Relaxed surfaces of La (P63/mmc)

Miller indices refer to the conventional cell with roughly a = 3.8 Å, c = 12.2 Å. A slab's termination, or an adsorbate's site, needn't be the most stable one. Unless it was free, the lattice is the bulk crystal's, which may come from another functional.

A (0001) slab (La4), relaxed in RPBE with the first 2 atoms held:
4
Lattice="3.8322 0 0 -1.9161 3.3188 0 0 0 24.8702" pbc="T T F"
La 1.916 1.106 6.77
La 0 0 9.647
La 0 2.213 12.84
La 0 0 15.754

A (0001) slab with O added as an adsorbate (La12O), relaxed in RPBE with the first 6 atoms held:
13
Lattice="0 6.6376 0 -5.7484 3.3188 0 0 0 24.8702" pbc="T T F"
La -1.916 1.106 6.77
La -3.832 4.425 6.77
La 0 4.425 6.77
La 0 0 9.647
La -1.916 3.319 9.647
La -3.832 6.638 9.647
La -3.84 2.218 12.75
La -5.746 5.533 12.75
La -1.915 5.522 12.75
La -1.917 3.236 15.887
La -3.761 6.679 15.886
La -0.072 6.678 15.887
O -1.919 7.742 16.722

A (0001) slab with O added as an adsorbate (La12O), relaxed in RPBE with the first 6 atoms held:
13
Lattice="0 6.6376 0 -5.7484 3.3188 0 0 0 24.8702" pbc="T T F"
La 0 0 6.723
La -1.916 3.319 6.723
La -3.832 6.638 6.723
La -3.832 2.213 9.647
La 0 2.213 9.647
La -1.916 5.531 9.647
La -0.027 0.016 12.785
La -1.889 3.335 12.785
La -3.832 6.606 12.785
La -1.997 1.153 15.865
La -3.832 4.332 15.865
La -5.668 7.79 15.865
O -3.832 2.213 16.726

A (0001) slab with O added as an adsorbate (La12O), relaxed in RPBE with the first 6 atoms held:
13
Lattice="0 6.6376 0 -5.7484 3.3188 0 0 0 24.8702" pbc="T T F"
La -1.916 1.106 6.77
La -3.832 4.425 6.77
La 0 4.425 6.77
La 0 0 9.647
La -1.916 3.319 9.647
La -3.832 6.638 9.647
La -3.833 2.213 12.826
La 0 2.212 12.826
La -1.916 5.532 12.913
O -1.916 5.531 15.74
La -1.916 3.25 15.828
La -5.689 3.353 15.83
La -3.892 6.672 15.828

A (10-12) slab (La12), relaxed in RPBE:
12
Lattice="3.8322 0 0 0 13.9828 0 0 0 22.4558" pbc="T T F"
La 1.916 2.212 7.929
La 0 5.325 8.409
La 1.916 12.424 8.574
La 1.916 8.642 8.972
La 0 0.656 10.738
La 1.916 3.84 11.228
La 0 10.832 11.228
La 0 7.025 11.718
La 1.916 13.022 13.484
La 1.916 9.24 13.882
La 0 2.356 14.047
La 1.916 5.469 14.526

A (10-12) slab with O added as an adsorbate (La24O), relaxed in RPBE with the first 14 atoms held:
25
Lattice="7.6645 0 0 0 13.9828 0 0 0 22.4558" pbc="T T F"
La 1.916 2.212 6.679
La 5.748 2.212 6.679
La 0 5.325 7.159
La 3.832 5.325 7.159
La 1.916 12.424 7.324
La 5.748 12.424 7.324
La 1.916 8.642 7.722
La 5.748 8.642 7.722
La 0 0.656 9.488
La 3.832 0.656 9.488
La 1.916 3.84 9.978
La 5.748 3.84 9.978
La 0 10.832 9.978
La 3.832 10.832 9.978
La 3.833 7.045 10.434
La 0.001 7.039 10.469
La 1.967 12.955 12.258
La 5.698 12.954 12.257
La 1.934 9.238 12.588
La 5.734 9.236 12.584
La 3.832 2.267 12.699
La 0 2.34 12.98
La 5.795 5.449 13.448
La 1.872 5.455 13.451
O 0.001 4.381 14.141

A (10-12) slab with O added as an adsorbate (La24O), relaxed in RPBE with the first 14 atoms held:
25
Lattice="7.6645 0 0 0 13.9828 0 0 0 22.4558" pbc="T T F"
La 1.916 2.212 6.679
La 5.748 2.212 6.679
La 0 5.325 7.159
La 3.832 5.325 7.159
La 1.916 12.424 7.324
La 5.748 12.424 7.324
La 1.916 8.642 7.722
La 5.748 8.642 7.722
La 0 0.656 9.488
La 3.832 0.656 9.488
La 1.916 3.84 9.978
La 5.748 3.84 9.978
La 0 10.832 9.978
La 3.832 10.832 9.978
La 0 7.016 10.44
La 3.833 6.982 10.488
La 1.978 13.022 12.483
La 5.68 13.02 12.479
La 1.897 9.196 12.576
La 5.769 9.197 12.577
La 0 2.415 12.732
La 3.832 2.342 13.012
O 3.83 0.059 13.336
La 1.859 5.562 13.304
La 5.805 5.562 13.307
